Relaxed point defects in Ti3SnO8 (Immm)

Each is one defect in a periodic cell, named by the atoms that it adds and removes. Nearby atoms may have rearranged, and its site needn't be the most stable one. Unless it was free, the lattice is the bulk crystal's, which may come from another functional.

Pb in place of one Ti atom (O64PbSn8Ti23, charge -1, atomic moments summing to 0.9 μB), loosely relaxed in r2SCAN:
96
Lattice="6.0316 6.5645 -6.5685 6.0316 6.5645 6.5685 6.0316 -6.5645 -6.5685" pbc="T T T"
O 10.482 1.965 -9.862
O 13.647 1.965 -9.862
Sn 12.065 3.274 -9.856
Ti 10.554 -0.002 -9.806
O 9.027 -0.001 -8.589
O 9.077 -3.234 -7.851
O 9.076 3.23 -7.851
O 12.065 3.252 -7.82
Ti 7.561 -3.269 -6.568
O 7.466 -1.312 -6.571
O 10.62 -1.308 -6.57
Sn 9.041 -0.002 -6.571
O 7.466 1.309 -6.569
O 10.619 1.305 -6.569
Ti 7.562 3.269 -6.569
Ti 10.549 3.253 -6.571
Ti 13.582 3.253 -6.568
O 7.683 5.156 -6.572
O 10.664 5.233 -6.57
O 13.467 5.236 -6.57
O 16.446 5.152 -6.57
O 6.034 -3.323 -5.327
O 9.076 -3.234 -5.289
O 9.076 3.232 -5.289
O 6.034 3.32 -5.327
O 12.065 3.254 -5.32
O 6.033 -0.002 -4.561
O 9.026 -0.003 -4.552
O 12.065 6.562 -4.551
O 9.066 6.562 -4.514
O 15.062 6.562 -4.514
O 6.035 6.562 -4.403
Ti 3.018 -3.284 -3.286
O 4.463 -1.974 -3.288
O 7.603 -1.975 -3.288
Ti 4.535 -0.002 -3.279
Ti 7.53 -0.002 -3.283
Ti 10.552 -0.002 -3.331
O 4.463 1.97 -3.289
O 7.603 1.971 -3.289
O 10.482 1.965 -3.28
O 13.647 1.964 -3.279
Ti 3.018 3.281 -3.285
Sn 6.032 3.287 -3.287
Ti 9.049 3.281 -3.286
Sn 12.065 3.274 -3.284
O 4.451 4.596 -3.293
O 7.616 4.596 -3.292
O 10.495 4.59 -3.283
O 13.635 4.59 -3.282
Ti 10.568 6.563 -3.291
Ti 13.563 6.563 -3.293
O 10.494 8.535 -3.284
O 13.635 8.536 -3.283
Ti 7.545 6.563 -3.238
O 3.035 -0.001 -2.057
O 9.031 -0.001 -2.058
O 6.034 -0.001 -2.019
O 6.032 6.564 -1.964
O 9.072 6.564 -2.02
O 12.065 6.564 -2.011
O 6.033 3.307 -1.252
O 9.021 3.331 -1.283
O 9.022 9.794 -1.283
O 12.064 3.24 -1.245
O 12.065 9.883 -1.245
Sn 3.096 -0.002 -0.002
Ti 6.031 -0.001 -0.003
Sn 8.982 -0.002 -0.002
Pb 12.053 0.001 -0.001
O 4.633 1.328 -0.001
O 7.436 1.325 -0.001
O 1.653 1.406 -0.003
O 10.413 1.411 0
Ti 4.516 3.309 -0.003
Ti 7.549 3.308 0
Ti 10.533 3.295 -0.004
O 7.478 5.257 -0.002
O 10.632 5.253 -0.002
Ti 6.033 6.563 -0.001
Sn 9.056 6.562 -0.001
Ti 12.064 6.565 -0.003
O 7.478 7.87 -0.001
O 10.631 7.873 0
Ti 10.535 9.833 -0.003
O 6.034 3.309 1.249
O 9.021 3.332 1.28
O 9.022 9.795 1.28
O 6.033 6.563 1.961
O 9.072 6.562 2.017
Ti 7.545 6.562 3.234
Ti 3.017 3.281 3.282
Sn 6.032 3.287 3.284
O 4.45 4.596 3.29
O 7.616 4.596 3.291
O 6.034 6.563 4.4

Pb in place of one Ti atom (O64PbSn8Ti23, charge +1, atomic moments summing to 0.9 μB), loosely relaxed in r2SCAN:
96
Lattice="6.0316 6.5645 -6.5685 6.0316 6.5645 6.5685 6.0316 -6.5645 -6.5685" pbc="T T T"
O 10.497 1.958 -9.921
Ti 9.041 3.26 -9.836
Sn 12.073 3.283 -9.837
Ti 15.099 3.332 -9.781
Ti 10.347 0.012 -9.701
O 13.718 2.045 -9.747
O 8.97 0.012 -8.558
O 9.082 3.182 -7.866
O 12.058 3.258 -7.815
O 10.598 -1.308 -6.691
O 10.636 1.279 -6.661
O 7.481 -1.315 -6.552
O 7.444 1.271 -6.578
Ti 10.541 3.241 -6.591
O 10.675 5.218 -6.593
O 13.45 5.239 -6.563
Sn 9.139 6.543 -6.551
Ti 7.537 -3.184 -6.515
Sn 9.041 0.011 -6.535
Ti 7.566 3.174 -6.52
Ti 13.54 3.238 -6.533
O 7.799 5.074 -6.539
O 16.246 5.06 -6.343
O 6.017 -3.245 -5.3
O 9.094 -3.194 -5.274
O 9.095 3.167 -5.299
O 12.059 3.236 -5.31
O 6.034 3.299 -5.321
O 6.765 7.24 -4.992
O 6.015 -0.009 -4.558
O 12.057 6.567 -4.564
O 9.018 0.018 -4.543
O 9.198 6.557 -4.518
O 15.032 6.617 -4.492
O 7.618 4.643 -3.392
O 4.45 -1.959 -3.251
O 7.602 -1.934 -3.267
Ti 4.545 -0.011 -3.302
Ti 7.519 0.025 -3.264
Ti 10.509 0.04 -3.335
O 4.468 1.982 -3.274
O 7.592 1.988 -3.282
O 10.476 1.983 -3.298
O 13.631 1.968 -3.325
Ti 3.01 3.234 -3.256
Sn 6.03 3.33 -3.276
Ti 9.046 3.304 -3.27
Sn 12.063 3.282 -3.256
O 4.423 4.623 -3.348
O 10.5 4.596 -3.25
O 13.642 4.599 -3.281
Ti 7.662 6.629 -3.276
Ti 10.59 6.591 -3.268
Ti 13.469 6.552 -3.335
O 13.617 8.547 -3.271
O 10.513 8.563 -3.246
O 6.032 6.563 -2.344
O 12.079 0.109 -2.244
O 6.023 0.013 -2.025
O 9.051 0.012 -2.04
O 2.975 0.062 -2.028
O 12.092 6.55 -1.998
O 9.083 6.585 -2.042
O 6.024 3.305 -1.254
O 9.02 3.288 -1.288
O 9.046 9.822 -1.252
O 2.941 3.179 -1.245
O 12.113 3.188 -1.209
O 12.037 9.982 -1.199
Pb 11.983 12.669 -0.207
O 7.455 5.25 -0.086
O 7.453 7.837 -0.099
Ti 6.022 -0.025 -0.049
Sn 8.94 0.042 0.024
O 4.608 1.324 -0.006
O 7.405 1.339 -0.001
O 10.489 1.324 0.012
Ti 10.528 3.178 0.032
Ti 4.511 3.29 0.048
Ti 7.533 3.295 -0.026
O 10.617 5.225 -0.041
Sn 9.033 6.524 -0.015
Ti 12.011 6.501 0.003
O 10.619 7.825 -0.016
Ti 10.476 9.736 0.038
Ti 6.024 6.546 0.059
O 1.509 1.292 0.474
O 6.012 3.33 1.254
O 9.021 3.309 1.262
O 8.97 9.676 1.293
O 6.017 6.545 1.901
O 9.081 6.566 2.004
Ti 7.589 6.576 3.228
Sn 6.039 3.319 3.31
O 7.627 4.617 3.289
O 4.48 4.651 3.322

Cr in place of one Ti atom (CrO64Sn8Ti23, charge +2), loosely relaxed in r2SCAN:
96
Lattice="6.0316 6.5645 -6.5685 6.0316 6.5645 6.5685 6.0316 -6.5645 -6.5685" pbc="T T T"
O 12.052 -0.01 -11.108
Ti 10.554 -0.007 -9.887
O 10.503 1.977 -9.865
O 13.642 1.966 -9.829
O 9.03 0.009 -8.593
O 9.047 3.286 -7.836
O 12.063 3.287 -7.808
O 15.075 3.286 -7.787
O 8.828 -3.289 -7.749
Ti 6.047 -6.427 -6.574
O 7.496 -1.406 -6.552
O 10.581 -1.341 -6.568
Sn 9.058 0.03 -6.564
O 7.468 1.298 -6.563
O 10.637 1.322 -6.558
Ti 10.531 3.269 -6.618
Ti 7.547 3.368 -6.614
O 7.466 5.271 -6.564
O 10.619 5.263 -6.559
O 13.493 5.26 -6.557
O 16.647 5.266 -6.557
Ti 12.073 6.51 -6.565
Cr 7.681 -3.142 -6.462
Ti 13.502 3.237 -6.516
O 6.191 -3.277 -5.39
O 8.832 -3.271 -5.291
O 6.031 3.287 -5.322
O 9.042 3.284 -5.304
O 12.058 3.29 -5.307
O 15.08 3.289 -5.283
O 6.049 0.007 -4.556
O 9.029 -0.012 -4.532
O 9.046 6.559 -4.521
O 12.047 6.571 -4.545
O 15.088 6.559 -4.521
Ti 9.048 3.266 -3.379
Ti 15.06 3.269 -3.383
Sn 6.047 -3.285 -3.304
O 4.476 -1.979 -3.313
Ti 7.521 -0.005 -3.311
O 7.611 1.974 -3.267
O 10.488 1.972 -3.281
O 13.641 1.963 -3.284
Sn 6.032 3.28 -3.29
Sn 12.068 3.282 -3.26
O 7.607 4.588 -3.275
O 10.489 4.589 -3.263
O 13.645 4.597 -3.286
Ti 10.552 6.549 -3.316
O 10.466 8.541 -3.289
O 13.638 8.542 -3.296
Sn 12.05 9.844 -3.286
O 7.611 -1.969 -3.243
Ti 4.515 -0.009 -3.232
Ti 10.552 -0.007 -3.245
O 4.441 1.98 -3.239
O 4.436 4.577 -3.216
Ti 7.525 6.543 -3.244
Ti 13.549 6.563 -3.239
Ti 9.042 9.83 -3.067
O 3.019 -0.02 -2.034
O 6.017 0.004 -2
O 9.058 0.006 -2.028
O 12.048 0.001 -2.003
O 6.033 6.551 -1.992
O 9.043 6.56 -2.024
O 12.073 6.565 -1.99
O 6.043 3.282 -1.246
O 9.084 3.289 -1.248
O 12.131 3.289 -1.222
O 12.057 9.851 -1.239
Ti 10.624 3.345 -0.123
Sn 3.012 0.023 0.007
Sn 9.043 0.017 0.01
O 7.469 1.331 0.012
O 10.63 1.34 0.026
O 1.437 1.365 0.014
O 4.551 1.357 0.003
Ti 4.683 3.256 -0.038
Ti 7.665 3.251 0.018
O 7.463 5.232 0.013
O 10.646 5.25 0.025
Ti 6.023 6.517 -0.01
Sn 9.036 6.547 0.009
Ti 12.007 6.709 0.012
O 7.461 7.872 0.016
O 10.603 7.887 0.01
Ti 10.583 9.96 0.042
O 6.017 3.286 1.239
O 9.068 3.287 1.271
O 6.029 6.545 2.018
O 9.042 6.566 2.043
Ti 9.052 3.273 3.22
Ti 7.514 6.549 3.24
O 4.429 4.579 3.263
O 7.603 4.586 3.284

Cr in place of one Ti atom (CrO64Sn8Ti23, charge -2, atomic moments summing to 3.6 μB), loosely relaxed in r2SCAN:
96
Lattice="6.0316 6.5645 -6.5685 6.0316 6.5645 6.5685 6.0316 -6.5645 -6.5685" pbc="T T T"
Ti 10.578 -0.003 -9.877
O 10.486 1.965 -9.854
O 13.644 1.966 -9.855
Ti 9.05 3.279 -9.855
Sn 12.064 3.277 -9.854
O 9.05 -0.001 -8.607
O 9.056 3.278 -7.847
O 12.065 3.281 -7.824
O 15.072 3.279 -7.847
Ti 7.541 -3.326 -6.569
O 7.469 -1.315 -6.571
O 10.627 -1.312 -6.57
Sn 9.042 -0.001 -6.571
O 7.468 1.312 -6.569
O 10.627 1.308 -6.569
Ti 7.547 3.326 -6.569
Ti 10.546 3.284 -6.573
Ti 13.584 3.282 -6.57
O 7.491 5.236 -6.57
O 16.64 5.236 -6.57
O 10.621 5.254 -6.571
O 13.508 5.255 -6.571
O 6.034 -3.281 -5.315
O 6.033 3.28 -5.319
O 9.059 3.278 -5.293
O 12.065 3.283 -5.317
O 15.071 3.28 -5.292
O 6.033 -0.003 -4.551
O 6.033 6.563 -4.553
O 12.064 6.561 -4.557
O 9.05 -0.003 -4.533
O 9.051 6.562 -4.53
O 15.078 6.562 -4.53
O 4.458 -1.967 -3.286
O 7.608 -1.967 -3.286
Ti 4.528 -0.003 -3.295
Ti 7.538 -0.003 -3.298
Ti 10.577 -0.003 -3.257
O 4.461 1.964 -3.287
O 7.604 1.964 -3.287
O 10.486 1.965 -3.287
O 13.643 1.965 -3.287
Sn 6.033 3.284 -3.285
Ti 9.049 3.279 -3.287
Sn 12.065 3.277 -3.287
O 4.458 4.596 -3.285
O 7.608 4.596 -3.285
O 10.49 4.597 -3.284
O 13.639 4.598 -3.284
Ti 7.52 6.562 -3.31
Ti 10.561 6.562 -3.277
Ti 13.57 6.562 -3.28
O 10.493 8.529 -3.285
O 13.636 8.528 -3.285
O 3.019 -0.001 -2.041
O 6.033 -0.002 -2.014
O 9.048 -0.001 -2.041
O 6.033 6.564 -2.018
O 9.048 6.564 -2.039
O 12.064 6.563 -2.02
O 3.03 3.283 -1.279
O 6.033 3.279 -1.251
O 9.036 3.282 -1.278
O 12.065 3.281 -1.257
O 12.065 9.844 -1.252
Cr 0.002 0 0.001
Sn 2.998 0.001 -0.001
Ti 6.034 -0.001 -0.005
Sn 9.071 0 -0.001
O 1.459 1.325 0
O 4.591 1.309 -0.001
O 7.476 1.308 -0.001
O 10.608 1.325 -0.001
Ti 10.556 3.239 -0.004
Ti 4.508 3.277 -0.003
Ti 7.557 3.279 0
O 10.628 5.249 -0.003
O 7.47 5.252 -0.002
Ti 6.033 6.564 0.003
Sn 9.054 6.563 -0.002
Ti 12.065 6.565 -0.004
O 7.472 7.874 -0.001
O 10.629 7.877 -0.001
Ti 10.549 9.89 -0.003
O 6.033 3.28 1.248
O 3.03 3.285 1.277
O 9.037 3.283 1.276
O 6.034 6.563 2.014
O 9.049 6.562 2.035
Ti 3.016 3.279 3.281
Sn 6.033 3.284 3.282
O 4.458 4.597 3.284
O 7.608 4.596 3.283
Ti 7.52 6.561 3.308
Ti 9.047 9.843 3.282
O 6.035 6.564 4.551

Cr in place of one Ti atom (CrO64Sn8Ti23, charge -1, atomic moments summing to 2.7 μB), loosely relaxed in r2SCAN:
96
Lattice="6.0316 6.5645 -6.5685 6.0316 6.5645 6.5685 6.0316 -6.5645 -6.5685" pbc="T T T"
Cr 12.063 0.007 -13.101
O 12.064 0.007 -11.105
O 10.483 1.983 -9.851
Ti 9.047 -3.271 -9.85
Ti 10.586 0.007 -9.831
O 13.643 1.983 -9.85
O 9.052 0.009 -8.607
O 12.063 0.008 -8.589
O 9.057 3.288 -7.833
O 12.062 3.289 -7.811
O 15.07 3.288 -7.833
Ti 7.543 -3.321 -6.56
O 7.467 -1.311 -6.563
O 10.626 -1.303 -6.561
Sn 9.038 0.007 -6.574
O 7.466 1.323 -6.562
O 10.625 1.319 -6.559
Ti 7.542 3.334 -6.562
Ti 10.543 3.284 -6.57
Ti 13.582 3.284 -6.56
O 7.49 5.243 -6.556
O 16.636 5.243 -6.556
O 10.621 5.262 -6.564
O 13.505 5.262 -6.565
Sn 9.029 6.572 -6.557
Sn 15.097 6.572 -6.557
O 6.032 -3.271 -5.314
O 6.032 3.287 -5.314
O 9.058 3.286 -5.288
O 12.064 3.293 -5.316
O 15.067 3.287 -5.288
O 6.032 0.007 -4.537
O 9.044 0.008 -4.525
O 12.064 0.007 -4.541
O 9.058 6.572 -4.521
O 12.063 6.571 -4.537
O 15.067 6.572 -4.521
Ti 3.016 -3.281 -3.286
Sn 6.031 -3.273 -3.278
O 4.454 -1.96 -3.276
O 7.609 -1.96 -3.275
Ti 4.527 0.007 -3.338
Ti 7.537 0.005 -3.34
O 4.455 1.974 -3.277
O 7.609 1.974 -3.276
O 10.485 1.975 -3.28
O 13.641 1.974 -3.28
Sn 6.032 3.287 -3.279
Ti 9.047 3.292 -3.286
Sn 12.063 3.285 -3.28
O 4.451 4.597 -3.281
O 7.612 4.597 -3.281
O 10.487 4.598 -3.271
O 13.639 4.598 -3.27
Ti 7.505 6.57 -3.268
Ti 10.555 6.57 -3.318
Ti 13.568 6.572 -3.322
O 10.487 8.546 -3.273
O 13.639 8.545 -3.272
Ti 9.047 9.846 -3.282
Ti 10.563 0.006 -3.206
O 3.014 0.009 -2.034
O 6.031 0.007 -2.004
O 9.05 0.009 -2.034
O 12.064 0.008 -2.002
O 9.044 6.573 -2.039
O 12.063 6.572 -2.011
O 3.026 3.29 -1.265
O 9.039 3.289 -1.264
O 6.031 3.292 -1.243
O 12.062 3.284 -1.242
O 12.063 9.858 -1.243
Ti 6.031 -0.003 -0.085
Ti 12.063 6.57 -0.082
O 1.459 1.334 0.013
O 4.589 1.319 0.006
O 7.473 1.318 0.005
O 10.604 1.334 0.014
Ti 10.553 3.243 0.001
Ti 4.513 3.281 0.002
Ti 7.552 3.281 0.005
O 7.469 5.261 0.008
O 10.627 5.253 0.006
Sn 9.057 6.571 -0.006
O 7.47 7.884 0.008
O 10.629 7.887 0.007
Ti 10.552 9.898 0.002
Ti 6.031 6.561 0.105
O 3.027 3.293 1.28
O 6.032 3.291 1.253
O 9.036 3.292 1.281
O 9.05 6.572 2.043
Sn 6.032 3.294 3.289
O 4.454 4.606 3.29
O 7.61 4.605 3.29
Ti 7.534 6.572 3.359

Cr in place of one Ti atom (CrO64Sn8Ti23, charge +1, atomic moments summing to 0.9 μB), loosely relaxed in r2SCAN:
96
Lattice="6.0316 6.5645 -6.5685 6.0316 6.5645 6.5685 6.0316 -6.5645 -6.5685" pbc="T T T"
Cr 12.063 0.007 -12.862
O 12.064 0.007 -11.196
O 10.491 1.963 -9.859
O 13.636 1.964 -9.857
Sn 12.062 3.283 -9.848
Ti 10.49 0.007 -9.697
O 9.028 0.009 -8.578
O 12.063 0.008 -8.623
O 9.033 3.311 -7.837
O 12.062 3.298 -7.81
O 15.095 3.311 -7.836
Ti 7.538 -3.258 -6.566
O 7.47 -1.305 -6.569
O 10.622 -1.309 -6.574
O 7.469 1.32 -6.567
O 10.622 1.325 -6.572
Ti 7.537 3.274 -6.563
Ti 10.547 3.293 -6.575
Ti 13.578 3.292 -6.563
O 7.384 5.313 -6.55
O 10.61 5.268 -6.565
O 13.516 5.268 -6.567
O 16.743 5.314 -6.55
Sn 9.022 6.573 -6.558
Sn 15.103 6.573 -6.557
Sn 9.054 0.008 -6.53
O 6.033 -3.27 -5.32
O 9.029 -3.299 -5.306
O 6.033 3.287 -5.32
O 9.029 3.313 -5.307
O 12.064 3.305 -5.327
O 15.096 3.314 -5.306
O 12.064 0.006 -4.554
O 12.063 6.571 -4.56
O 6.031 0.007 -4.547
O 9.038 0.007 -4.511
O 9.038 6.572 -4.513
O 15.087 6.571 -4.513
Ti 10.584 6.569 -3.371
Ti 13.542 6.572 -3.372
Ti 3.014 -3.265 -3.283
Ti 9.05 -3.271 -3.284
O 4.453 -1.966 -3.276
O 7.609 -1.966 -3.275
Ti 4.526 0.007 -3.346
Ti 7.536 0.004 -3.348
O 4.454 1.98 -3.277
O 7.609 1.98 -3.277
O 10.483 1.981 -3.305
O 13.643 1.981 -3.305
Ti 3.014 3.279 -3.282
Sn 6.031 3.296 -3.279
Ti 9.049 3.274 -3.284
Sn 12.063 3.294 -3.288
O 4.459 4.615 -3.29
O 7.604 4.615 -3.289
O 10.484 4.61 -3.279
O 13.642 4.61 -3.278
O 10.484 8.534 -3.28
O 13.642 8.534 -3.28
Ti 10.577 0.004 -3.179
Ti 7.605 6.568 -3.129
O 3.002 0.009 -2.023
O 6.031 0.007 -2.016
O 9.062 0.009 -2.023
O 12.063 0.008 -2.019
O 9.067 6.573 -2.01
O 12.063 6.573 -2.02
O 3.001 3.266 -1.268
O 9.064 3.266 -1.268
O 6.031 3.281 -1.242
O 12.062 3.281 -1.249
O 12.062 9.862 -1.249
Ti 6.032 -0.005 -0.133
Ti 12.063 6.572 -0.112
O 1.352 1.267 0.019
O 4.579 1.312 0.004
O 7.484 1.312 0.004
O 10.712 1.267 0.021
Ti 4.518 3.271 -0.003
Ti 7.548 3.272 0.003
Ti 10.557 3.307 -0.002
O 7.473 5.256 -0.006
O 10.624 5.259 0
Sn 9.042 6.572 0.038
O 7.473 7.889 -0.005
O 10.625 7.886 0.001
Ti 10.556 9.837 -0.005
Ti 6.031 6.56 0.139
O 6.032 3.277 1.242
O 9.064 3.265 1.262
O 9.055 6.572 2.057
Sn 6.032 3.285 3.28
O 4.452 4.599 3.265
O 7.612 4.598 3.265
Ti 7.517 6.573 3.386

Sc in place of one Ti atom (O64ScSn8Ti23, charge +1), loosely relaxed in r2SCAN:
96
Lattice="6.0316 6.5645 -6.5685 6.0316 6.5645 6.5685 6.0316 -6.5645 -6.5685" pbc="T T T"
O 10.49 1.952 -9.907
O 13.715 2.03 -9.759
Ti 9.046 3.27 -9.826
Sn 12.071 3.272 -9.833
Ti 10.361 0.004 -9.694
O 8.976 0.002 -8.556
O 9.074 3.216 -7.862
O 12.066 3.258 -7.81
O 15.089 3.303 -7.821
O 10.603 -1.318 -6.659
O 7.463 1.291 -6.566
O 10.64 1.28 -6.642
Ti 10.537 3.241 -6.578
O 7.603 5.148 -6.625
O 10.672 5.21 -6.595
O 13.474 5.241 -6.558
Sn 9.095 6.476 -6.55
Ti 7.514 -3.158 -6.513
O 7.473 -1.308 -6.543
Sn 9.043 0.013 -6.524
Ti 13.549 3.247 -6.54
Ti 7.533 3.251 -6.545
Sn 15.028 6.569 -6.54
O 16.489 5.171 -6.431
O 6.01 -3.255 -5.298
O 9.07 -3.23 -5.281
O 9.076 3.233 -5.308
O 12.063 3.241 -5.312
O 6.037 3.276 -5.317
O 6.708 7.161 -5.007
O 6.02 0.005 -4.553
O 12.056 6.562 -4.566
O 9.041 0.007 -4.52
O 9.169 6.53 -4.524
O 15.055 6.582 -4.494
O 7.613 4.63 -3.372
O 4.453 -1.964 -3.256
O 7.601 -1.942 -3.279
Ti 4.544 -0.008 -3.318
Ti 7.516 0.023 -3.282
Ti 10.516 0.029 -3.273
O 4.458 1.974 -3.273
O 7.604 1.979 -3.28
O 10.48 1.971 -3.291
O 13.634 1.955 -3.325
Ti 3.006 3.245 -3.266
Sn 6.032 3.31 -3.279
Ti 9.045 3.31 -3.278
Sn 12.066 3.27 -3.259
O 4.431 4.609 -3.329
O 13.637 4.595 -3.274
Ti 7.643 6.623 -3.267
Ti 10.583 6.585 -3.286
Ti 13.471 6.553 -3.344
O 10.497 8.547 -3.263
O 13.633 8.532 -3.288
Ti 9.066 -3.231 -3.235
O 10.505 4.59 -3.246
O 6.032 6.557 -2.333
O 12.084 0.04 -2.156
O 2.981 0.047 -2.025
O 6.029 0.01 -2.023
O 9.049 -0.004 -2.033
O 9.075 6.575 -2.046
O 12.089 6.568 -2.009
O 6.019 3.279 -1.252
O 9.023 3.292 -1.287
O 2.946 3.19 -1.244
O 12.115 3.19 -1.213
O 12.041 9.886 -1.227
Sc 11.995 12.924 -0.192
Ti 6.028 -0.01 -0.068
O 7.455 5.242 -0.066
O 7.462 7.838 -0.071
O 4.576 1.29 -0.004
O 7.44 1.312 0.001
O 10.533 1.318 -0.012
Ti 10.51 3.194 0.026
Ti 4.49 3.262 0.024
Ti 7.527 3.276 -0.018
O 10.639 5.241 -0.039
Sn 9.04 6.523 -0.008
Ti 12.012 6.587 -0.021
O 10.607 7.854 -0.003
Ti 10.497 9.829 0.021
Ti 6.029 6.536 0.11
O 1.42 1.227 0.442
O 6.012 3.294 1.243
O 9.029 3.3 1.257
O 9.004 9.758 1.284
O 6.021 6.548 1.944
O 9.068 6.552 2.023
Sn 6.037 3.293 3.293
O 4.484 4.631 3.298
O 7.619 4.6 3.274
Ti 7.577 6.559 3.274
